Relaxed surfaces of WMo2O6 (P42/mnm)

Miller indices refer to the conventional cell with roughly a = 4.8 Å, c = 9.7 Å. A slab's termination, or an adsorbate's site, needn't be the most stable one. Unless it was free, the lattice is the bulk crystal's, which may come from another functional.

A (110) slab (12 Mo, 36 O and 6 W atoms), relaxed in r2SCAN+U with the first 18 atoms held:
54
Lattice="6.7538 0 0 0 9.3675 0 0 0 24.3673" pbc="T T F"
O 3.377 0 9.515
O 3.377 3.257 9.673
O 3.377 6.11 9.673
W 0 0 10.952
O 1.279 1.427 10.952
O 5.475 1.427 10.952
Mo 3.377 1.537 10.952
Mo 0 3.146 10.952
O 1.437 4.684 10.952
W 3.377 4.684 10.952
O 5.317 4.684 10.952
Mo 0 6.221 10.952
Mo 3.377 7.83 10.952
O 1.279 7.941 10.952
O 5.475 7.941 10.952
O 3.377 3.257 12.231
O 3.377 6.11 12.231
O 3.377 0 12.389
O 0.008 3.32 6.327
O 0.003 6.235 6.337
O 0.008 9.341 6.266
O 2.132 1.434 7.449
Mo 0.007 7.907 7.399
O 2.13 8.03 7.394
O 4.636 8.032 7.394
O 4.634 1.432 7.457
Mo 0.006 1.596 7.535
W 0.005 4.743 7.464
O 2.009 4.75 7.465
O 4.758 4.749 7.471
W 3.383 0.049 7.733
Mo 3.382 3.203 7.658
Mo 3.382 6.282 7.671
O 0.005 3.327 8.828
O 0.01 6.171 8.832
O 0.005 9.298 8.941
O 0.014 9.359 12.845
O 0.017 3.297 13.04
O 6.698 6.15 13.06
Mo 3.414 3.114 14.248
Mo 3.363 6.203 14.246
W 3.418 9.361 14.238
Mo 0.025 1.544 14.344
O 2.07 7.841 14.326
O 4.708 1.458 14.387
O 1.997 4.661 14.409
O 4.773 4.665 14.448
Mo 0.06 7.813 14.376
O 2.159 1.358 14.543
W 0.009 4.655 14.485
O 4.643 7.939 14.493
O 6.743 9.246 15.539
O 0.018 3.237 15.6
O 0.044 6.128 15.562

A (110) slab (12 Mo, 36 O and 6 W atoms), relaxed in r2SCAN+U with the first 18 atoms held:
54
Lattice="6.7538 0 0 0 9.3675 0 0 0 24.3673" pbc="T T F"
O 0.008 3.32 6.327
O 0.003 6.235 6.337
O 0.008 9.341 6.266
O 2.132 1.434 7.449
Mo 0.007 7.907 7.4
O 2.13 8.03 7.395
O 4.636 8.032 7.394
O 4.634 1.432 7.458
Mo 0.006 1.596 7.536
W 0.005 4.743 7.464
O 2.009 4.75 7.466
O 4.758 4.749 7.471
W 3.383 0.049 7.734
Mo 3.382 3.203 7.658
Mo 3.382 6.282 7.671
O 0.005 3.327 8.828
O 0.01 6.171 8.833
O 0.005 9.298 8.941
O 3.379 0.01 9.518
O 3.373 3.171 9.628
O 3.39 6.19 9.657
O 1.289 1.432 10.894
O 5.485 1.437 10.894
O 1.289 7.946 10.925
O 5.459 7.961 10.935
Mo 3.389 1.596 10.966
Mo 0.013 3.181 10.954
O 1.472 4.697 10.956
W 3.38 4.665 10.973
O 5.287 4.676 10.952
Mo 6.744 6.22 10.963
Mo 3.367 7.797 10.971
W 0.005 9.364 10.959
O 3.398 6.193 12.249
O 3.399 0.02 12.319
O 3.372 3.162 12.295
O 0.027 0.006 12.846
O 0.03 3.32 13.042
O 6.704 6.148 13.062
W 3.434 0 14.176
Mo 0.041 1.553 14.341
Mo 3.427 3.113 14.299
Mo 3.377 6.212 14.262
O 2.081 7.855 14.291
O 4.727 1.458 14.368
O 2.012 4.668 14.432
Mo 0.074 7.826 14.374
O 2.173 1.355 14.52
W 0.023 4.664 14.498
O 4.782 4.673 14.477
O 4.656 7.952 14.471
O 0.007 9.256 15.539
O 0.03 3.242 15.608
O 0.059 6.143 15.566

A (110) slab with H added as an adsorbate (1 H, 12 Mo, 36 O and 6 W atoms, net moment 1 μB), relaxed in r2SCAN+U with the first 18 atoms held:
55
Lattice="6.7538 0 0 0 9.3675 0 0 0 24.3673" pbc="T T F"
O 0.008 3.32 6.327
O 0.003 6.235 6.337
O 0.008 9.341 6.266
O 2.132 1.434 7.449
Mo 0.007 7.907 7.4
O 2.13 8.03 7.395
O 4.636 8.032 7.394
O 4.634 1.432 7.458
Mo 0.006 1.596 7.536
W 0.005 4.743 7.464
O 2.009 4.75 7.466
O 4.758 4.749 7.471
W 3.383 0.049 7.734
Mo 3.382 3.203 7.658
Mo 3.382 6.282 7.671
O 0.005 3.327 8.828
O 0.01 6.171 8.833
O 0.005 9.298 8.941
O 3.368 0.013 9.518
O 3.352 3.181 9.625
O 3.355 6.173 9.654
O 1.27 1.428 10.91
O 5.458 1.433 10.873
Mo 3.366 1.623 10.944
O 5.275 4.685 10.946
Mo 3.367 7.771 10.938
O 5.451 7.947 10.916
Mo 6.743 3.179 10.968
O 1.459 4.684 10.98
W 3.367 4.661 10.997
Mo 6.743 6.216 10.966
O 1.283 7.956 10.953
W 6.74 9.366 10.968
O 3.399 0.003 12.287
O 3.374 3.161 12.309
O 3.375 6.199 12.253
O 6.702 0.025 12.858
O 6.71 3.289 13.049
O 6.707 6.129 13.058
W 3.332 0.023 14.078
Mo 3.329 3.172 14.331
Mo 3.337 6.286 14.283
O 2.076 1.477 14.417
Mo 6.707 1.591 14.36
O 1.94 4.727 14.429
Mo 6.711 7.845 14.381
O 4.572 1.47 14.521
O 4.73 4.724 14.464
W 6.71 4.724 14.5
O 2.066 7.949 14.459
O 4.596 7.956 14.533
O 6.721 3.27 15.591
O 6.723 6.156 15.613
O 0.02 0.04 15.804
H 6.042 0.046 16.428

A (110) slab with H added as an adsorbate (1 H, 12 Mo, 36 O and 6 W atoms, net moment 1 μB), relaxed in r2SCAN+U with the first 18 atoms held:
55
Lattice="6.7538 0 0 0 9.3675 0 0 0 24.3673" pbc="T T F"
O 0.008 3.32 6.327
O 0.003 6.235 6.337
O 0.008 9.341 6.266
O 2.132 1.434 7.449
Mo 0.007 7.907 7.4
O 2.13 8.03 7.395
O 4.636 8.032 7.394
O 4.634 1.432 7.458
Mo 0.006 1.596 7.536
W 0.005 4.743 7.464
O 2.009 4.75 7.466
O 4.758 4.749 7.471
W 3.383 0.049 7.734
Mo 3.382 3.203 7.658
Mo 3.382 6.282 7.671
O 0.005 3.327 8.828
O 0.01 6.171 8.833
O 0.005 9.298 8.941
O 3.387 0.009 9.517
O 3.396 3.175 9.625
O 3.399 6.165 9.653
O 1.292 1.433 10.883
O 5.48 1.429 10.901
Mo 3.386 1.617 10.944
Mo 3.386 7.764 10.936
O 1.308 7.955 10.911
O 5.47 7.956 10.932
Mo 0.015 3.172 10.97
O 1.48 4.684 10.96
W 3.392 4.652 11.003
O 5.304 4.685 10.983
Mo 0.017 6.226 10.96
W 0.011 9.362 10.964
O 3.384 6.193 12.246
O 3.364 0 12.287
O 3.374 3.148 12.308
O 0.028 0.009 12.85
O 0.04 3.307 13.075
O 0.069 6.225 13.064
W 3.38 9.342 14.076
Mo 3.413 3.121 14.336
Mo 3.384 6.223 14.284
O 4.648 1.413 14.438
Mo 0.013 1.521 14.368
W 0.015 4.746 14.427
O 4.752 4.688 14.431
Mo 0 7.858 14.431
O 4.676 7.901 14.429
O 2.147 1.422 14.507
O 2.035 4.672 14.525
O 2.095 7.904 14.47
O 6.705 6.157 15.596
O 0.02 9.271 15.619
O 6.702 3.158 15.772
H 0.629 3.133 16.451

A (110) slab with H added as an adsorbate (1 H, 12 Mo, 36 O and 6 W atoms, net moment 1 μB), relaxed in r2SCAN+U with the first 18 atoms held:
55
Lattice="6.7538 0 0 0 9.3675 0 0 0 24.3673" pbc="T T F"
O 0.008 3.32 6.327
O 0.003 6.235 6.337
O 0.008 9.341 6.266
O 2.132 1.434 7.449
Mo 0.007 7.907 7.4
O 2.13 8.03 7.395
O 4.636 8.032 7.394
O 4.634 1.432 7.458
Mo 0.006 1.596 7.536
W 0.005 4.743 7.464
O 2.009 4.75 7.466
O 4.758 4.749 7.471
W 3.383 0.049 7.734
Mo 3.382 3.203 7.658
Mo 3.382 6.282 7.671
O 0.005 3.327 8.828
O 0.01 6.171 8.833
O 0.005 9.298 8.941
O 3.387 0.01 9.516
O 3.396 3.176 9.625
O 3.398 6.17 9.653
O 1.294 1.431 10.877
O 5.48 1.424 10.901
Mo 3.386 1.615 10.943
Mo 3.388 7.771 10.937
O 1.307 7.955 10.915
O 5.474 7.955 10.94
Mo 0.013 3.165 10.986
O 1.477 4.677 10.961
W 3.389 4.659 10.996
O 5.302 4.678 10.986
Mo 0.012 6.219 10.952
W 0.015 9.363 10.962
O 3.384 6.199 12.244
O 3.375 3.155 12.294
O 3.367 9.364 12.29
O 0.041 0.037 12.855
O 0.099 6.194 13.036
O 0.038 3.225 13.12
W 3.397 0.022 14.081
Mo 3.416 3.193 14.314
Mo 3.402 6.277 14.279
Mo 0.021 1.525 14.402
O 4.681 1.492 14.396
O 4.771 4.722 14.44
W 0.033 4.81 14.447
Mo 0.03 7.877 14.396
O 4.669 7.963 14.448
O 2.129 1.497 14.46
O 2.034 4.71 14.528
O 2.143 7.968 14.523
O 0.012 0.161 15.635
O 6.707 6.149 15.651
O 6.727 3.159 15.752
H 0.641 3.109 16.444

A (110) slab with H added as an adsorbate (1 H, 12 Mo, 36 O and 6 W atoms, net moment 1 μB), relaxed in r2SCAN+U with the first 18 atoms held:
55
Lattice="6.7538 0 0 0 9.3675 0 0 0 24.3673" pbc="T T F"
O 0.008 3.32 6.327
O 0.003 6.235 6.337
O 0.008 9.341 6.266
O 2.132 1.434 7.449
Mo 0.007 7.907 7.4
O 2.13 8.03 7.395
O 4.636 8.032 7.394
O 4.634 1.432 7.458
Mo 0.006 1.596 7.536
W 0.005 4.743 7.464
O 2.009 4.75 7.466
O 4.758 4.749 7.471
W 3.383 0.049 7.734
Mo 3.382 3.203 7.658
Mo 3.382 6.282 7.671
O 0.005 3.327 8.828
O 0.01 6.171 8.833
O 0.005 9.298 8.941
O 3.415 0.012 9.52
O 3.427 3.148 9.629
O 3.443 6.244 9.656
O 1.493 4.7 10.843
W 0.035 0.003 10.932
O 1.319 1.431 10.872
O 5.519 1.433 10.906
Mo 0.056 3.185 10.95
W 3.404 4.683 10.926
Mo 0.045 6.219 10.948
O 1.325 7.953 10.902
Mo 3.411 1.571 11.008
O 5.317 4.685 10.987
Mo 3.401 7.837 11.022
O 5.504 7.964 10.973
O 3.277 3.206 12.248
O 3.303 6.183 12.22
O 3.403 0.022 12.423
O 0.096 0.018 12.84
O 0.266 3.324 13.043
O 0.206 6.095 13.052
O 4.858 1.79 13.809
O 4.626 7.723 14.003
Mo 3.414 3.189 14.241
O 4.801 4.71 14.229
Mo 3.35 6.168 14.22
W 3.906 0.169 14.275
Mo 0.071 1.594 14.279
Mo 6.652 7.812 14.271
W 0.037 4.699 14.498
O 1.99 4.665 14.722
O 2.132 7.945 14.744
O 2.45 1.279 14.756
O 5.682 0.078 15.277
O 6.628 3.238 15.563
O 6.619 6.158 15.571
H 2.064 8.002 15.706

A (110) slab with H added as an adsorbate (1 H, 12 Mo, 36 O and 6 W atoms, net moment 1 μB), relaxed in r2SCAN+U with the first 18 atoms held:
55
Lattice="6.7538 0 0 0 9.3675 0 0 0 24.3673" pbc="T T F"
O 0.008 3.32 6.327
O 0.003 6.235 6.337
O 0.008 9.341 6.266
O 2.132 1.434 7.449
Mo 0.007 7.907 7.4
O 2.13 8.03 7.395
O 4.636 8.032 7.394
O 4.634 1.432 7.458
Mo 0.006 1.596 7.536
W 0.005 4.743 7.464
O 2.009 4.75 7.466
O 4.758 4.749 7.471
W 3.383 0.049 7.734
Mo 3.382 3.203 7.658
Mo 3.382 6.282 7.671
O 0.005 3.327 8.828
O 0.01 6.171 8.833
O 0.005 9.298 8.941
O 3.384 0.012 9.518
O 3.389 3.173 9.626
O 3.393 6.17 9.654
O 1.292 1.429 10.887
O 5.479 1.424 10.901
Mo 3.385 1.618 10.949
Mo 3.386 7.77 10.938
O 1.303 7.947 10.925
O 5.473 7.95 10.938
Mo 0.011 3.174 10.968
O 1.48 4.68 10.955
W 3.387 4.655 10.997
O 5.294 4.679 10.967
Mo 0.011 6.212 10.966
W 0.011 9.362 10.968
O 3.38 3.158 12.313
O 3.384 6.195 12.25
O 3.371 9.366 12.293
O 0.028 0.018 12.855
O 0.024 3.28 13.048
O 0.025 6.122 13.054
W 3.404 0.012 14.085
Mo 3.398 3.158 14.337
Mo 3.398 6.272 14.282
O 4.65 1.469 14.448
Mo 0.022 1.586 14.357
O 4.792 4.715 14.437
Mo 0.023 7.832 14.374
O 2.153 1.458 14.519
W 0.021 4.714 14.5
O 2.002 4.716 14.455
O 2.14 7.944 14.533
O 4.669 7.934 14.457
O 0.015 3.264 15.593
O 0.017 6.148 15.61
O 6.71 0.028 15.796
H 0.694 0.032 16.412

A (110) slab (12 Mo, 36 O and 6 W atoms), relaxed in r2SCAN+U with the first 18 atoms held:
54
Lattice="6.7538 0 0 0 9.3675 0 0 0 24.3673" pbc="T T F"
O 0.008 3.32 6.327
O 0.003 6.235 6.337
O 0.008 9.341 6.266
O 2.132 1.434 7.449
Mo 0.007 7.907 7.4
O 2.13 8.03 7.395
O 4.636 8.032 7.394
O 4.634 1.432 7.458
Mo 0.006 1.596 7.536
W 0.005 4.743 7.464
O 2.009 4.75 7.466
O 4.758 4.749 7.471
W 3.383 0.049 7.734
Mo 3.382 3.203 7.658
Mo 3.382 6.282 7.671
O 0.005 3.327 8.828
O 0.01 6.171 8.833
O 0.005 9.298 8.941
O 3.382 0.012 9.518
O 3.384 3.173 9.625
O 3.387 6.168 9.655
O 1.288 1.431 10.894
O 5.476 1.428 10.897
Mo 3.383 1.618 10.948
Mo 3.384 7.768 10.936
O 1.303 7.95 10.925
O 5.467 7.949 10.927
Mo 0.007 3.177 10.967
O 1.477 4.683 10.963
W 3.384 4.652 10.997
O 5.291 4.682 10.965
Mo 0.006 6.216 10.973
W 0.007 9.36 10.968
O 3.384 6.193 12.247
O 3.381 0.002 12.293
O 3.382 3.155 12.313
O 0.01 0.001 12.849
O 0.011 3.308 13.05
O 0.005 6.159 13.071
W 3.384 9.349 14.081
Mo 3.387 3.122 14.338
Mo 3.389 6.226 14.275
Mo 0.008 1.551 14.359
Mo 0.012 7.833 14.415
O 2.101 7.887 14.441
O 4.671 7.887 14.432
O 2.138 1.432 14.46
O 4.632 1.429 14.46
W 0.012 4.671 14.508
O 1.989 4.685 14.451
O 4.783 4.684 14.452
O 0.007 3.243 15.61
O 0.013 6.145 15.586
O 6.751 9.261 15.57

A (103) slab (16 Mo, 48 O and 8 W atoms), relaxed in r2SCAN+U with the first 36 atoms held:
72
Lattice="4.7757 0 0 0 17.1177 0 0 0 24.4294" pbc="T T F"
O 3.292 4.585 9.983
O 3.871 13.144 9.983
O 3.76 1.713 10.157
O 3.871 7.586 10.209
O 3.404 10.272 10.157
O 3.292 16.145 10.209
W 2.388 0.565 10.908
Mo 0 3.404 10.888
Mo 2.388 6.284 10.928
W 0 9.123 10.908
Mo 2.388 11.963 10.888
Mo 0 14.842 10.928
O 1.483 2.102 11.607
O 0.905 10.661 11.607
O 1.372 7.975 11.659
O 1.016 16.534 11.659
O 0.905 5.103 11.832
O 1.483 13.662 11.832
O 3.292 0.588 12.597
O 3.871 9.147 12.597
O 3.871 3.589 12.822
O 3.404 6.275 12.771
O 3.292 12.147 12.822
O 3.76 14.833 12.771
Mo 2.388 2.286 13.541
W 0 5.126 13.521
Mo 2.388 7.966 13.501
Mo 0 10.845 13.541
W 2.388 13.685 13.521
Mo 0 16.525 13.501
O 0.905 6.664 14.22
O 1.483 15.223 14.22
O 1.372 3.978 14.272
O 1.016 12.537 14.272
O 0.905 1.106 14.446
O 1.483 9.665 14.446
O 3.87 0.083 7.431
O 3.294 8.642 7.431
O 3.488 5.735 7.505
O 3.676 14.294 7.505
O 3.168 3.047 7.662
O 3.996 11.606 7.662
Mo 4.631 1.618 8.306
Mo 4.55 7.386 8.274
Mo 2.532 10.177 8.306
Mo 2.614 15.945 8.274
W 2.444 4.525 8.397
W 4.719 13.084 8.397
O 0.91 3.439 8.965
O 1.346 6.051 9.036
O 1.478 11.998 8.965
O 1.041 14.61 9.036
O 1.496 0.526 9.228
O 0.892 9.084 9.228
O 3.884 5.166 15.201
O 3.28 13.725 15.201
O 3.429 8.199 15.392
O 3.734 16.758 15.392
O 3.297 2.252 15.464
O 3.866 10.811 15.464
W 0.056 1.165 16.032
W 2.332 9.724 16.032
Mo 2.243 4.073 16.123
Mo 0.145 12.632 16.123
Mo 0.226 6.864 16.155
Mo 2.162 15.422 16.155
O 0.781 2.644 16.767
O 1.607 11.203 16.767
O 1.289 8.514 16.925
O 1.099 17.073 16.925
O 1.481 5.607 16.998
O 0.907 14.166 16.998

A (102) slab (16 Mo, 48 O and 8 W atoms), relaxed in r2SCAN+U with the first 28 atoms held:
72
Lattice="4.7757 0 0 0 13.3783 0 0 0 28.3651" pbc="T T F"
O 3.292 1.928 11.654
W 0 6.559 11.675
O 0.905 8.204 12.06
Mo 2.388 3.778 12.249
O 3.76 12.523 12.386
O 1.372 5.58 12.635
Mo 0 0.946 12.772
O 3.292 9.899 12.961
O 3.871 6.912 13.326
W 2.388 11.544 13.347
O 0.905 2.797 13.367
O 1.483 13.188 13.732
Mo 0 8.762 13.921
O 3.404 4.129 14.058
O 1.016 10.564 14.307
Mo 2.388 5.931 14.444
O 3.871 1.505 14.633
W 0 3.15 15.019
O 1.483 7.781 15.039
O 3.292 11.897 14.998
O 0.905 4.794 15.404
Mo 2.388 0.368 15.593
O 3.76 9.113 15.73
O 1.372 2.17 15.979
Mo 0 10.915 16.116
O 3.292 6.489 16.305
W 2.388 8.134 16.69
O 0.905 12.765 16.711
O 3.577 10.831 7.399
O 3.853 8.144 8.015
Mo 2.503 12.507 8.089
O 1.593 1.005 8.398
O 3.139 5.399 8.44
W 4.621 9.803 8.497
O 0.974 11.542 8.831
Mo 2.536 7.034 8.923
O 3.642 2.672 9.05
O 1.421 8.867 9.212
Mo 4.61 4.334 9.468
O 3.42 13.336 9.619
W 2.345 1.664 9.918
O 0.888 6.234 10.015
O 3.918 10.38 10.142
O 1.405 3.266 10.386
Mo 0.07 12.227 10.624
O 3.368 7.537 10.695
O 1.051 0.642 10.989
Mo 2.37 9.345 11.099
O 3.861 4.921 11.274
O 1.499 11.165 11.706
O 3.884 3.509 16.668
O 1.492 9.808 17.085
Mo 4.764 5.338 17.272
O 3.418 0.642 17.399
O 0.996 7.172 17.672
Mo 2.438 2.467 17.769
O 3.804 11.374 18.005
O 1.534 4.313 18.216
O 3.285 8.52 18.332
W 4.695 13.014 18.416
O 1.01 1.313 18.749
Mo 2.155 10.315 18.936
O 3.791 5.726 19.126
O 1.314 11.968 19.249
Mo 0.091 7.535 19.454
O 3.309 3.045 19.584
W 2.184 4.878 19.912
O 4 0.196 19.989
O 1.07 9.258 19.957
Mo 0.088 2.12 20.301
O 1.561 6.505 20.483
O 1.093 3.807 20.927

A (104) slab (20 Mo, 60 O and 10 W atoms), relaxed in r2SCAN+U with the first 36 atoms held:
90
Lattice="4.7757 0 0 0 21.2759 0 0 0 25.9671" pbc="T T F"
O 3.292 12.434 10.983
O 1.372 19.881 10.959
Mo 0 5.51 11.078
O 0.905 1.277 11.238
W 2.388 8.331 11.407
O 3.871 15.384 11.575
Mo 0 11.151 11.736
O 1.483 4.227 11.83
O 3.404 18.056 11.854
O 1.016 7.099 12.011
O 3.871 20.928 12.034
Mo 2.388 14.004 12.129
O 1.483 9.771 12.289
W 0 16.825 12.458
O 3.292 2.602 12.627
Mo 2.388 19.645 12.787
O 3.76 5.274 12.905
O 0.905 12.721 12.881
O 3.292 8.146 13.086
O 1.372 15.593 13.062
Mo 0 1.222 13.18
O 0.905 18.265 13.34
W 2.388 4.043 13.509
O 3.871 11.096 13.678
Mo 0 6.864 13.838
O 1.483 21.215 13.933
O 3.404 13.768 13.957
O 1.016 2.811 14.113
O 3.871 16.64 14.137
Mo 2.388 9.716 14.232
O 1.483 5.483 14.392
W 0 12.537 14.561
O 3.292 19.59 14.729
Mo 2.388 15.358 14.89
O 3.76 0.987 15.008
O 0.905 8.433 14.984
O 4.007 2.712 7.407
O 3.5 5.353 7.646
O 3.839 8.274 7.928
Mo 2.395 1.395 8.114
W 4.573 4.108 8.417
O 3.161 11.21 8.458
Mo 2.533 6.953 8.587
O 0.938 0.144 8.736
O 3.497 13.896 8.678
O 1.447 3.009 8.752
Mo 4.627 9.706 8.952
O 3.263 16.86 9.021
O 0.947 5.525 9.083
W 2.456 12.57 9.401
O 3.747 19.665 9.608
O 1.483 8.524 9.739
Mo 4.599 15.411 9.681
O 3.407 1.102 9.761
O 0.917 11.433 9.827
O 3.807 3.933 10.038
Mo 2.491 18.136 10.048
O 1.339 14.016 10.195
W 0.027 21.002 10.305
O 3.277 6.88 10.503
O 0.931 17.013 10.636
Mo 2.331 2.62 10.756
O 3.775 9.578 10.804
O 1.388 11.29 15.164
Mo 4.719 18.247 15.212
O 3.319 3.854 15.331
O 0.889 13.987 15.464
W 2.415 21.142 15.662
O 3.727 6.851 15.772
Mo 0.103 2.731 15.919
O 1.419 16.934 15.929
O 3.304 9.434 16.14
O 3.871 12.344 16.229
O 1.019 19.766 16.206
Mo 2.211 5.456 16.286
O 1.359 1.202 16.359
W 0.068 8.297 16.566
O 0.875 4.007 16.947
O 3.336 15.343 16.884
Mo 2.239 11.161 17.015
O 3.836 17.858 17.215
O 3.326 20.723 17.231
O 1.109 6.971 17.289
Mo 0.146 13.914 17.38
O 0.774 9.657 17.509
W 2.186 16.759 17.55
Mo 0.007 19.473 17.853
O 1.451 12.593 18.039
O 1.114 15.514 18.322
O 1.619 18.156 18.559

A (201) slab (20 Mo, 60 O and 10 W atoms), relaxed in r2SCAN+U with the first 38 atoms held:
90
Lattice="4.7757 0 0 0 19.3342 0 0 0 27.6101" pbc="T T F"
O 3.871 15.369 11.437
O 1.483 13.452 11.545
Mo 0 0.69 11.69
O 3.404 7.057 11.897
O 0.905 5.559 11.998
W 2.388 11.846 12.07
O 3.871 18.134 12.142
O 1.372 16.636 12.242
Mo 0 3.669 12.449
O 3.292 10.241 12.594
O 0.905 8.324 12.702
Mo 2.388 14.895 12.847
O 3.76 1.928 13.054
O 1.483 0.431 13.155
W 0 6.718 13.227
O 3.292 13.005 13.299
O 1.016 11.508 13.399
Mo 2.388 17.875 13.606
O 3.871 5.112 13.751
O 1.483 3.195 13.859
Mo 0 9.767 14.004
O 3.404 16.134 14.211
O 0.905 14.636 14.312
W 2.388 1.59 14.384
O 3.871 7.877 14.456
O 1.372 6.379 14.556
Mo 0 12.746 14.763
O 3.292 19.318 14.908
O 0.905 17.401 15.016
Mo 2.388 4.638 15.161
O 3.76 11.006 15.368
O 1.483 9.508 15.468
W 0 15.795 15.54
O 3.292 2.748 15.612
O 1.016 1.251 15.713
Mo 2.388 7.618 15.92
O 3.871 14.19 16.065
O 1.483 12.273 16.173
O 0.6 6.806 7.334
O 0.758 9.506 7.96
Mo 4.582 4.95 8.075
O 3.573 3.282 8.36
O 1.521 1.518 8.576
O 0.522 12.688 8.649
W 0.218 7.96 8.681
O 3.689 6.411 9.034
O 1.363 4.432 9.224
Mo 2.491 19.031 9.257
Mo 0.008 10.967 9.381
O 3.544 17.412 9.548
W 2.297 2.744 9.633
O 3.774 9 9.724
O 0.908 15.787 9.69
O 1.406 7.549 9.971
Mo 0.057 13.891 10.129
O 3.37 1.203 10.225
O 0.957 18.617 10.415
Mo 2.408 5.757 10.579
O 3.71 12.18 10.707
O 1.443 10.666 10.833
W 0.028 16.885 10.836
O 3.293 3.923 10.967
O 1.021 2.457 11.068
Mo 2.415 8.814 11.329
Mo 0.027 18.827 16.282
O 3.409 5.851 16.543
O 0.905 4.385 16.643
W 2.416 10.757 16.774
O 3.831 16.975 16.778
O 1.323 15.462 16.904
Mo 0.02 2.551 17.032
O 3.345 9.025 17.195
O 0.982 7.105 17.385
Mo 2.445 13.751 17.481
O 3.794 0.759 17.639
O 3.296 11.855 17.92
O 1.385 18.642 17.887
W 4.685 5.564 17.977
O 1.157 10.23 18.062
Mo 2.396 16.675 18.23
O 3.751 3.876 18.387
Mo 0.103 8.611 18.354
O 1.301 1.897 18.577
W 2.605 0.348 18.928
O 3.909 6.79 19.034
O 2.911 14.954 18.961
O 1.185 5.026 19.25
Mo 2.194 3.359 19.536
O 3.146 18.137 19.65
O 2.988 1.502 20.276

A (101) slab (12 Mo, 36 O and 6 W atoms), relaxed in r2SCAN+U with the first 18 atoms held:
54
Lattice="4.7757 0 0 0 10.5147 0 0 0 26.1569" pbc="T T F"
O 1.483 0.059 11.625
Mo 0 3.373 11.649
O 0.905 5.316 11.625
Mo 2.388 8.631 11.649
O 3.76 1.542 11.856
O 3.404 6.8 11.856
O 1.483 2.601 12.92
O 0.905 7.858 12.92
W 2.388 0.919 13.078
W 0 6.176 13.078
O 3.871 4.495 13.236
O 3.292 9.752 13.236
O 1.016 0.296 14.301
O 1.372 5.553 14.301
O 3.292 1.779 14.532
Mo 2.388 3.722 14.508
O 3.871 7.037 14.532
Mo 0 8.98 14.508
O 1.528 2.127 7.443
O 0.86 7.385 7.443
O 3.541 3.883 7.529
O 3.623 9.14 7.529
Mo 2.545 0.269 7.641
Mo 4.618 5.526 7.641
W 2.314 3.126 8.74
O 1.351 4.806 8.708
W 0.073 8.383 8.74
O 1.036 10.063 8.708
O 3.405 1.472 8.947
O 3.759 6.73 8.947
O 1.038 2.471 10.065
O 1.35 7.728 10.065
O 3.304 3.954 10.242
O 3.86 9.211 10.242
Mo 0.018 0.641 10.278
Mo 2.369 5.898 10.278
Mo 4.757 1.197 15.88
O 0.916 3.141 15.915
Mo 2.407 6.454 15.88
O 1.472 8.398 15.915
O 3.426 4.624 16.092
O 3.738 9.882 16.092
O 1.371 0.366 17.211
O 1.017 5.624 17.211
W 4.703 3.97 17.417
W 2.461 9.227 17.417
O 3.741 2.289 17.45
O 3.423 7.547 17.45
Mo 2.231 1.57 18.517
Mo 0.157 6.827 18.517
O 1.154 3.213 18.628
O 1.233 8.471 18.628
O 3.915 4.968 18.714
O 3.248 10.225 18.714
